Relaxed surfaces of Ti9Si12Se2S (I-4m2)

Miller indices refer to the conventional cell with roughly a = 3.5 Å, c = 116.3 Å. A slab's termination, or an adsorbate's site, needn't be the most stable one. Unless it was free, the lattice is the bulk crystal's, which may come from another functional.

A (114) slab (10 S, 20 Se, 120 Si and 90 Ti atoms), relaxed in r2SCAN with the first 85 atoms held:
240
Lattice="4.9745 0 0 2.4872 58.3761 0 0 0 27.1205" pbc="T T F"
Ti 3.731 0.263 11.475
Si 1.244 0.817 11.523
Ti 2.487 15.066 11.493
Si 4.974 15.716 11.549
Ti 4.974 45.822 11.627
Si 3.731 32.203 11.711
Si 6.218 32.19 11.71
Se 2.487 46.771 11.709
Si 1.244 5.017 11.882
Si 3.731 5.008 11.881
Se 4.974 48.816 11.883
Ti 2.487 49.765 11.965
Si 4.974 21.949 12.082
Ti 2.487 22.6 12.138
Si 6.218 36.396 12.069
Ti 3.731 36.948 12.117
Ti 6.218 38.959 12.289
Si 3.731 39.512 12.336
Ti 4.974 53.761 12.306
Si 2.487 54.411 12.362
Ti 4.974 26.624 12.482
Si 1.244 12.968 12.562
Si 3.731 12.978 12.563
S 2.487 27.425 12.55
S 4.974 29.255 12.707
Si 3.731 43.712 12.695
Si 6.218 43.703 12.694
Ti 2.487 30.057 12.775
Si 4.974 2.269 12.895
Si 1.244 17.168 12.921
Ti 2.487 2.92 12.951
Ti 3.731 17.722 12.969
Ti 1.244 19.732 13.141
Ti 4.974 34.081 13.12
Si 3.731 20.284 13.188
Si 2.487 34.731 13.175
Ti 4.974 6.915 13.293
Se 2.487 7.864 13.374
Si 3.731 51.663 13.375
Si 6.218 51.673 13.376
Se 4.974 9.909 13.549
Si 1.244 24.477 13.546
Si 3.731 24.491 13.548
Ti 2.487 10.858 13.63
Si 2.487 40.965 13.708
Si 3.731 55.864 13.734
Ti 4.974 41.614 13.764
Ti 6.218 56.417 13.782
Ti 1.244 0.051 13.954
Si 3.731 0.605 14.001
Ti 4.974 14.854 13.972
Si 2.487 15.504 14.027
Ti 2.487 45.61 14.106
Si 3.731 31.978 14.188
Si 6.218 31.991 14.189
Se 4.974 46.559 14.187
Si 1.244 4.796 14.359
Si 3.731 4.805 14.36
Se 2.487 48.604 14.362
Ti 4.974 49.553 14.443
Si 3.731 36.184 14.548
Si 2.487 21.738 14.56
Ti 4.974 22.388 14.616
Ti 6.218 36.737 14.595
Ti 3.731 38.747 14.767
Si 6.218 39.3 14.814
Ti 2.487 53.549 14.785
Si 4.974 54.199 14.84
Si 1.244 12.766 15.041
Si 3.731 12.756 15.04
Ti 2.487 26.412 14.96
S 4.974 27.213 15.029
S 2.487 29.043 15.185
Si 3.731 43.491 15.172
Si 6.218 43.5 15.173
Ti 4.974 29.845 15.254
Si 2.487 2.057 15.373
Ti 4.974 2.708 15.429
Si 3.731 16.956 15.399
Ti 1.244 17.51 15.447
Ti 3.731 19.52 15.619
Ti 2.487 33.869 15.598
Si 1.244 20.072 15.666
Si 4.974 34.519 15.653
Ti 2.487 6.703 15.771
Si 2.416 54.765 7.299
Ti 4.924 54.212 7.494
S 2.472 27.735 7.648
Si 1.263 13.461 7.691
Si 3.741 13.482 7.68
Si 5.039 2.711 7.822
Si 1.191 17.539 7.829
S 4.96 29.719 7.796
Si 6.279 43.945 7.821
Si 3.78 44.089 7.844
Ti 4.956 27.125 7.998
Ti 2.531 3.292 8.129
Ti 3.737 18.176 8.144
Si 3.813 20.712 8.088
Si 2.405 35.17 8.104
Se 2.49 8.163 8.244
Ti 1.262 20.028 8.32
Ti 2.473 30.243 8.258
Ti 4.919 34.526 8.312
Si 3.711 52.091 8.354
Si 6.223 52.09 8.365
Se 4.974 10.35 8.459
Si 3.714 56.34 8.509
Si 1.24 24.861 8.587
Si 3.712 24.864 8.551
Si 2.532 41.559 8.552
Ti 4.977 7.462 8.672
Si 2.532 15.775 8.698
Si 3.727 0.999 8.781
Ti 2.487 11.306 8.768
Ti 4.983 42.012 8.924
Ti 6.197 56.775 8.854
Ti 1.244 0.508 9.037
Ti 5.004 15.358 9.045
Se 5.005 46.893 9.104
Si 3.71 32.395 9.178
Si 6.209 32.404 9.176
Si 1.247 5.238 9.341
Si 3.741 5.246 9.342
Si 2.465 22.219 9.313
Si 3.727 36.687 9.338
Ti 2.516 45.971 9.266
Se 2.497 49.037 9.297
Ti 4.962 22.726 9.648
Si 6.219 39.755 9.57
Ti 4.977 49.93 9.614
Ti 6.207 37.149 9.674
Ti 3.734 39.253 9.82
Ti 2.462 54.049 9.872
Si 4.924 54.655 9.908
Si 1.248 13.198 10.098
Si 3.729 13.192 10.086
Ti 2.48 26.803 10.123
S 4.967 27.64 10.236
Si 6.232 43.895 10.246
Si 3.735 43.885 10.252
Si 2.528 2.421 10.424
Si 3.647 17.291 10.441
S 2.479 29.418 10.387
Ti 4.967 30.254 10.399
Ti 4.988 3.094 10.486
Ti 1.187 17.957 10.488
Ti 3.787 19.9 10.652
Si 1.319 20.551 10.733
Ti 2.467 34.328 10.659
Si 4.928 35.009 10.715
Si 6.212 51.883 10.846
Ti 2.489 7.151 10.853
Si 3.726 51.894 10.852
Se 4.975 8.136 10.988
Se 2.487 10.102 11.045
Si 1.238 24.669 11.04
Si 3.733 24.656 11.036
Ti 4.974 11.05 11.116
Si 5.016 41.101 11.232
Ti 2.504 41.792 11.281
Si 6.193 56.074 11.268
Ti 3.702 56.636 11.251
Se 4.975 7.664 15.869
Se 2.488 9.636 15.932
Si 3.734 51.475 15.897
Si 6.214 51.461 15.893
Ti 4.977 10.622 16.067
Si 1.242 24.266 16.068
Si 3.725 24.254 16.063
Si 4.971 40.777 16.17
Si 6.295 55.592 16.191
Ti 2.484 41.38 16.254
Ti 3.788 56.247 16.272
Ti 2.502 14.679 16.437
Ti 6.162 58.189 16.435
Si 1.16 0.481 16.482
Si 5.017 15.353 16.499
Si 3.725 31.801 16.648
Ti 4.972 45.407 16.553
Se 2.485 46.414 16.594
Si 6.212 31.788 16.665
Si 1.243 4.577 16.833
Si 3.735 4.57 16.821
Se 4.972 48.335 16.752
Ti 2.484 49.349 16.864
Si 4.931 21.49 17.007
Ti 2.469 22.107 17.046
Si 6.291 35.892 17.016
Ti 3.771 36.545 17.083
Ti 4.973 26.275 17.244
Ti 6.169 38.51 17.255
Si 3.674 39.134 17.262
Ti 4.963 53.413 17.281
S 2.489 27.024 17.497
Ti 2.49 29.651 17.548
Si 1.255 12.527 17.58
Si 3.735 12.534 17.581
Si 2.467 53.925 17.615
S 4.981 28.851 17.652
Si 6.214 43.277 17.738
Si 3.73 43.277 17.779
Ti 2.518 2.414 17.876
Ti 3.735 17.266 17.885
Ti 4.975 6.467 18.145
Si 1.242 16.776 18.142
Ti 1.229 19.375 18.071
Ti 4.931 33.735 18.056
Si 5.02 1.997 18.225
Ti 2.49 10.308 18.248
Se 2.487 7.418 18.446
Si 3.72 19.815 18.399
Si 3.713 51.273 18.385
Si 6.217 51.274 18.351
Si 1.247 24.083 18.542
Si 2.428 34.103 18.464
Si 3.709 24.077 18.557
Ti 4.985 41.056 18.636
Ti 6.238 56.12 18.603
Se 4.978 9.607 18.676
Ti 5.021 14.481 18.793
Ti 2.487 45.372 18.758
Si 3.815 55.436 18.835
Ti 3.738 57.971 18.778
Si 2.504 40.522 18.901
Si 3.68 0.233 19.093
Si 2.555 15.066 19.102
Si 3.714 31.598 19.057
Si 6.203 31.656 19.085
Ti 4.96 49.059 19.052
Si 1.254 4.292 19.24
Si 3.75 4.316 19.229
Se 4.97 46.032 19.286
Ti 4.926 21.952 19.412
Ti 6.197 36.368 19.429
Se 2.477 48.311 19.455
Si 2.422 21.389 19.616
Si 3.769 35.681 19.628
Ti 3.695 38.215 19.571
Si 6.106 38.867 19.908

A (114) slab (10 S, 20 Se, 120 Si and 90 Ti atoms), relaxed in r2SCAN with the first 90 atoms held:
240
Lattice="4.9745 0 0 2.4872 58.3761 0 0 0 27.1592" pbc="T T F"
Se 4.974 9.909 11.307
Si 1.244 24.477 11.305
Si 3.731 24.491 11.306
Ti 2.487 10.858 11.389
Si 2.487 40.965 11.467
Ti 4.974 41.614 11.523
Si 3.731 55.864 11.493
Ti 6.218 56.417 11.541
Ti 1.244 0.051 11.712
Ti 4.974 14.854 11.73
Si 3.731 0.605 11.76
Si 2.487 15.504 11.786
Si 3.731 31.978 11.947
Si 6.218 31.991 11.948
Ti 2.487 45.61 11.864
Se 4.974 46.559 11.946
Si 1.244 4.796 12.118
Si 3.731 4.805 12.119
Se 2.487 48.604 12.12
Ti 4.974 49.553 12.202
Si 2.487 21.738 12.319
Si 3.731 36.184 12.306
Ti 4.974 22.388 12.375
Ti 6.218 36.737 12.354
Ti 3.731 38.747 12.526
Ti 2.487 53.549 12.543
Si 6.218 39.3 12.573
Si 4.974 54.199 12.599
Ti 2.487 26.412 12.719
Si 1.244 12.766 12.8
Si 3.731 12.756 12.799
S 4.974 27.213 12.787
S 2.487 29.043 12.944
Si 3.731 43.491 12.931
Si 6.218 43.5 12.932
Ti 4.974 29.845 13.012
Si 2.487 2.057 13.132
Ti 4.974 2.708 13.188
Si 3.731 16.956 13.158
Ti 1.244 17.51 13.206
Ti 3.731 19.52 13.377
Si 1.244 20.072 13.425
Ti 2.487 33.869 13.356
Si 4.974 34.519 13.412
Ti 2.487 6.703 13.53
Se 4.974 7.652 13.611
Si 3.731 51.461 13.613
Si 6.218 51.451 13.612
Se 2.487 9.697 13.786
Si 1.244 24.279 13.784
Si 3.731 24.265 13.783
Ti 4.974 10.646 13.867
Si 4.974 40.753 13.945
Ti 2.487 41.402 14.001
Si 6.218 55.652 13.971
Ti 3.731 56.206 14.019
Si 1.244 0.393 14.238
Ti 2.487 14.642 14.208
Ti 6.218 58.215 14.191
Si 4.974 15.292 14.264
Ti 4.974 45.398 14.343
Si 3.731 31.779 14.426
Si 6.218 31.766 14.425
Se 2.487 46.347 14.424
Si 1.244 4.593 14.597
Si 3.731 4.584 14.596
Se 4.974 48.392 14.599
Ti 2.487 49.341 14.68
Si 4.974 21.526 14.797
Si 6.218 35.972 14.785
Ti 3.731 36.525 14.832
Ti 2.487 22.176 14.853
Ti 6.218 38.535 15.004
Ti 4.974 53.337 15.022
Si 3.731 39.088 15.051
Si 2.487 53.987 15.077
Ti 4.974 26.2 15.197
Si 1.244 12.544 15.277
Si 3.731 12.554 15.278
S 2.487 27.001 15.265
S 4.974 28.832 15.422
Si 3.731 43.288 15.41
Si 6.218 43.279 15.409
Ti 2.487 29.633 15.491
Si 4.974 1.845 15.61
Si 1.244 16.744 15.636
Ti 2.487 2.496 15.666
Ti 3.731 17.298 15.684
Ti 4.974 33.657 15.835
Ti 1.244 19.308 15.856
Si 3.62 36.617 7.214
Si 6.259 39.802 7.489
Si 4.909 54.562 7.542
Ti 6.185 37.269 7.551
Ti 3.713 39.116 7.688
Ti 2.44 54.002 7.737
Si 3.751 13.244 7.93
Si 1.254 13.269 7.919
S 4.967 27.524 7.88
S 2.483 29.512 8.025
Si 3.718 43.826 8.038
Si 2.555 2.5 8.058
Si 3.679 17.335 8.066
Si 6.196 43.851 8.057
Ti 2.474 26.917 8.236
Si 4.993 34.96 8.22
Si 1.328 20.513 8.331
Ti 5.021 3.083 8.368
Ti 1.25 17.975 8.384
Se 4.977 7.966 8.491
Ti 4.977 30.027 8.488
Ti 2.499 34.426 8.49
Ti 3.752 19.826 8.558
Si 4.922 41.391 8.648
Si 3.735 51.874 8.603
Si 6.199 51.877 8.59
Se 2.487 10.142 8.717
Si 1.229 24.663 8.811
Si 3.729 24.659 8.844
Si 6.207 56.129 8.764
Ti 2.49 7.258 8.914
Si 5.021 15.571 8.935
Si 1.242 0.79 9.018
Ti 4.975 11.092 9.02
Ti 2.45 41.747 9.061
Ti 3.716 56.568 9.091
Ti 3.735 0.3 9.274
Ti 2.518 15.149 9.281
Si 3.73 32.209 9.396
Si 6.214 32.208 9.353
Se 2.489 46.746 9.351
Ti 4.974 45.79 9.494
Se 4.974 48.817 9.526
Si 1.255 5.038 9.58
Si 3.735 5.03 9.579
Si 4.953 22.021 9.555
Ti 2.483 49.704 9.849
Ti 2.476 22.531 9.899
Si 6.163 36.35 9.859
Ti 3.683 36.975 9.867
Ti 6.261 38.939 10.036
Si 3.805 39.595 10.104
Ti 4.955 53.834 10.11
Si 2.444 54.445 10.15
Si 1.244 12.986 10.325
Si 3.735 12.993 10.338
Ti 4.972 26.606 10.363
S 2.485 27.442 10.474
Si 3.729 43.696 10.457
Si 6.211 43.687 10.471
S 4.972 29.215 10.62
Ti 2.485 30.058 10.622
Si 5.017 2.21 10.662
Ti 2.502 2.883 10.722
Si 1.161 17.082 10.678
Ti 3.675 17.748 10.725
Ti 1.3 19.692 10.89
Ti 4.972 34.102 10.87
Si 3.808 20.344 10.97
Si 2.485 34.706 10.954
Ti 4.977 6.941 11.094
Si 3.726 51.667 11.081
Si 6.213 51.679 11.088
Se 2.488 7.927 11.23
Si 3.728 19.857 15.888
Si 2.51 34.374 15.902
Ti 4.974 6.511 16.044
Se 2.487 7.46 16.114
Si 3.725 51.25 16.129
Si 6.22 51.263 16.134
Se 4.975 9.426 16.172
Ti 2.49 10.411 16.306
Si 1.246 24.039 16.301
Si 3.737 24.048 16.304
Si 2.436 40.485 16.405
Si 3.808 55.381 16.428
Ti 4.951 41.16 16.463
Ti 6.275 56.034 16.508
Si 3.648 0.269 16.719
Ti 4.99 14.468 16.674
Si 2.53 15.14 16.735
Ti 3.675 57.977 16.671
Ti 2.479 45.212 16.774
Se 4.967 46.209 16.827
Si 3.716 31.568 16.914
Si 6.208 31.566 16.918
Se 2.481 48.125 16.988
Si 1.248 4.363 17.061
Si 3.73 4.37 17.074
Ti 4.968 49.138 17.1
Si 2.45 21.274 17.24
Ti 4.962 21.889 17.281
Ti 6.14 36.28 17.274
Ti 2.516 26.046 17.485
Si 3.63 35.794 17.544
Ti 3.703 38.371 17.451
Ti 2.475 53.2 17.518
S 5.026 26.785 17.742
Ti 5.021 29.363 17.73
Si 1.248 12.324 17.819
Si 3.742 12.316 17.817
Si 6.193 38.822 17.782
S 2.584 28.638 17.895
Si 4.953 53.712 17.852
Si 3.715 43.084 17.956
Si 6.196 43.094 17.953
Ti 5.005 2.202 18.114
Ti 1.249 17.052 18.121
Ti 2.418 33.442 18.219
Ti 3.721 19.161 18.298
Ti 2.487 6.256 18.391
Si 3.73 16.563 18.377
Si 2.533 1.785 18.462
Ti 4.978 10.099 18.488
Si 4.976 34.174 18.525
Si 1.237 19.6 18.631
Si 3.727 51.06 18.586
Si 6.198 51.06 18.622
Se 4.974 7.212 18.7
Si 1.231 23.853 18.794
Si 3.745 23.862 18.778
Ti 2.419 40.963 18.816
Ti 3.75 55.907 18.839
Se 2.49 9.398 18.916
Ti 2.534 14.27 19.03
Si 4.881 40.332 19.025
Ti 4.958 45.16 18.987
Ti 6.225 57.758 19.015
Si 6.301 55.223 19.072
Si 1.192 0.021 19.33
Si 5.043 14.853 19.339
Si 6.22 31.103 19.326
Ti 2.467 48.844 19.288
Si 4.05 32.003 19.374
Si 1.263 4.101 19.469
Si 3.741 4.078 19.48
Se 2.472 45.823 19.516
Ti 2.448 21.73 19.648
Se 4.957 48.098 19.691
Si 4.917 21.174 19.852

A (114) slab (10 S, 20 Se, 120 Si and 90 Ti atoms), relaxed in r2SCAN with the first 88 atoms held:
240
Lattice="4.9745 0 0 2.4872 58.3761 0 0 0 26.9862" pbc="T T F"
Se 4.974 9.909 11.307
Si 1.244 24.477 11.305
Si 3.731 24.491 11.306
Ti 2.487 10.858 11.389
Si 2.487 40.965 11.467
Ti 4.974 41.614 11.523
Si 3.731 55.864 11.493
Ti 6.218 56.417 11.541
Ti 1.244 0.051 11.712
Ti 4.974 14.854 11.73
Si 3.731 0.605 11.76
Si 2.487 15.504 11.786
Si 3.731 31.978 11.947
Si 6.218 31.991 11.948
Ti 2.487 45.61 11.864
Se 4.974 46.559 11.946
Si 1.244 4.796 12.118
Si 3.731 4.805 12.119
Se 2.487 48.604 12.12
Ti 4.974 49.553 12.202
Si 2.487 21.738 12.319
Si 3.731 36.184 12.306
Ti 4.974 22.388 12.375
Ti 6.218 36.737 12.354
Ti 3.731 38.747 12.526
Ti 2.487 53.549 12.543
Si 6.218 39.3 12.573
Si 4.974 54.199 12.599
Ti 2.487 26.412 12.719
Si 1.244 12.766 12.8
Si 3.731 12.756 12.799
S 4.974 27.213 12.787
S 2.487 29.043 12.944
Si 3.731 43.491 12.931
Si 6.218 43.5 12.932
Ti 4.974 29.845 13.012
Si 2.487 2.057 13.132
Ti 4.974 2.708 13.188
Si 3.731 16.956 13.158
Ti 1.244 17.51 13.206
Ti 3.731 19.52 13.377
Si 1.244 20.072 13.425
Ti 2.487 33.869 13.356
Si 4.974 34.519 13.412
Ti 2.487 6.703 13.53
Se 4.974 7.652 13.611
Si 3.731 51.461 13.613
Si 6.218 51.451 13.612
Se 2.487 9.697 13.786
Si 1.244 24.279 13.784
Si 3.731 24.265 13.783
Ti 4.974 10.646 13.867
Si 4.974 40.753 13.945
Ti 2.487 41.402 14.001
Si 6.218 55.652 13.971
Ti 3.731 56.206 14.019
Si 1.244 0.393 14.238
Ti 2.487 14.642 14.208
Ti 6.218 58.215 14.191
Si 4.974 15.292 14.264
Ti 4.974 45.398 14.343
Si 3.731 31.779 14.426
Si 6.218 31.766 14.425
Se 2.487 46.347 14.424
Si 1.244 4.593 14.597
Si 3.731 4.584 14.596
Se 4.974 48.392 14.599
Ti 2.487 49.341 14.68
Si 4.974 21.526 14.797
Si 6.218 35.972 14.785
Ti 3.731 36.525 14.832
Ti 2.487 22.176 14.853
Ti 6.218 38.535 15.004
Ti 4.974 53.337 15.022
Si 3.731 39.088 15.051
Si 2.487 53.987 15.077
Ti 4.974 26.2 15.197
Si 1.244 12.544 15.277
Si 3.731 12.554 15.278
S 2.487 27.001 15.265
S 4.974 28.832 15.422
Si 3.731 43.288 15.41
Si 6.218 43.279 15.409
Ti 2.487 29.633 15.491
Si 4.974 1.845 15.61
Si 1.244 16.744 15.636
Ti 2.487 2.496 15.666
Ti 3.731 17.298 15.684
Si 2.576 22.177 7.249
Si 3.622 36.619 7.214
Si 6.26 39.804 7.489
Si 4.909 54.562 7.542
Ti 5.033 22.756 7.568
Ti 6.186 37.272 7.551
Ti 3.714 39.118 7.688
Ti 2.44 54.002 7.737
S 4.983 27.562 7.845
Si 1.256 13.245 7.918
Si 3.753 13.256 7.926
S 2.494 29.533 8.01
Si 3.718 43.827 8.038
Si 2.555 2.5 8.058
Si 3.673 17.347 8.062
Si 6.196 43.851 8.057
Si 1.254 20.465 8.187
Ti 2.498 26.971 8.229
Si 4.995 34.964 8.22
Ti 5.021 3.083 8.368
Ti 1.228 17.926 8.372
Se 4.979 7.968 8.492
Ti 3.743 19.915 8.473
Ti 4.984 30.045 8.486
Ti 2.501 34.43 8.49
Si 4.922 41.393 8.648
Si 3.734 51.874 8.603
Si 6.198 51.878 8.59
Se 2.489 10.141 8.718
Si 1.264 24.707 8.777
Si 3.739 24.697 8.774
Si 6.207 56.129 8.764
Ti 2.492 7.258 8.915
Si 4.998 15.561 8.92
Si 1.243 0.79 9.018
Ti 4.976 11.09 9.019
Ti 2.45 41.748 9.062
Ti 3.716 56.568 9.091
Ti 3.735 0.3 9.274
Ti 2.498 15.148 9.278
Si 3.732 32.216 9.396
Si 6.218 32.216 9.351
Se 2.489 46.746 9.351
Ti 4.974 45.79 9.494
Se 4.974 48.817 9.526
Si 1.255 5.038 9.579
Si 3.735 5.03 9.578
Si 5.02 21.859 9.848
Ti 2.483 49.704 9.849
Ti 2.507 22.556 9.914
Si 6.164 36.352 9.859
Ti 3.684 36.977 9.867
Ti 6.262 38.94 10.036
Si 3.806 39.596 10.104
Ti 4.955 53.834 10.11
Si 2.444 54.445 10.15
Si 1.241 12.985 10.326
Si 3.731 12.992 10.337
Ti 4.98 26.614 10.337
S 2.492 27.439 10.467
Si 3.729 43.697 10.457
Si 6.211 43.687 10.471
S 4.979 29.222 10.615
Ti 2.49 30.065 10.618
Si 5.017 2.21 10.662
Ti 2.502 2.883 10.722
Si 1.156 17.074 10.674
Ti 3.677 17.715 10.7
Ti 1.268 19.691 10.866
Ti 4.973 34.104 10.872
Si 3.74 20.261 10.964
Si 2.486 34.707 10.954
Ti 4.977 6.941 11.094
Si 3.726 51.667 11.082
Si 6.213 51.679 11.088
Se 2.488 7.927 11.23
Ti 4.966 33.684 15.843
Ti 1.193 19.299 15.878
Si 3.647 19.936 15.902
Si 2.504 34.377 15.906
Ti 4.974 6.511 16.044
Se 2.488 7.459 16.113
Si 3.725 51.25 16.129
Si 6.22 51.263 16.134
Se 4.976 9.424 16.171
Si 1.25 24.035 16.245
Ti 2.491 10.41 16.306
Si 3.74 24.039 16.253
Si 2.437 40.487 16.404
Si 3.808 55.381 16.428
Ti 4.951 41.161 16.462
Ti 6.274 56.034 16.508
Si 3.648 0.269 16.719
Ti 4.988 14.466 16.674
Si 2.526 15.146 16.742
Ti 3.675 57.977 16.671
Ti 2.479 45.213 16.774
Se 4.967 46.21 16.827
Si 3.715 31.572 16.918
Si 6.204 31.566 16.92
Se 2.481 48.125 16.987
Si 1.248 4.363 17.061
Si 3.73 4.37 17.074
Ti 4.968 49.138 17.1
Ti 4.99 21.878 17.301
Ti 6.137 36.287 17.273
Ti 2.52 25.992 17.495
Si 3.627 35.799 17.541
Ti 3.703 38.375 17.452
Ti 2.475 53.2 17.518
Si 2.514 21.449 17.65
S 5.024 26.765 17.737
Ti 5.018 29.354 17.726
Si 1.25 12.323 17.816
Si 3.746 12.313 17.818
Si 6.193 38.827 17.782
S 2.586 28.621 17.889
Si 4.953 53.712 17.852
Si 3.716 43.085 17.956
Si 6.196 43.095 17.953
Ti 5.005 2.202 18.114
Ti 1.253 17.103 18.116
Ti 3.712 19.094 18.205
Ti 2.415 33.441 18.224
Ti 2.487 6.257 18.391
Si 3.739 16.552 18.387
Si 2.533 1.785 18.462
Ti 4.979 10.099 18.487
Si 1.183 19.67 18.515
Si 4.973 34.187 18.531
Si 3.727 51.06 18.586
Si 6.198 51.06 18.622
Se 4.974 7.212 18.7
Si 1.277 23.781 18.654
Si 3.761 23.805 18.661
Ti 2.419 40.965 18.816
Ti 3.75 55.907 18.839
Se 2.491 9.395 18.916
Ti 2.545 14.267 19.031
Si 4.881 40.336 19.026
Ti 4.958 45.162 18.987
Ti 6.225 57.758 19.015
Si 6.301 55.223 19.072
Si 1.192 0.021 19.33
Si 5.059 14.846 19.34
Si 6.214 31.094 19.325
Ti 2.467 48.844 19.288
Si 4.057 32.014 19.381
Si 1.263 4.102 19.469
Si 3.741 4.078 19.48
Se 2.472 45.824 19.516
Se 4.957 48.097 19.691
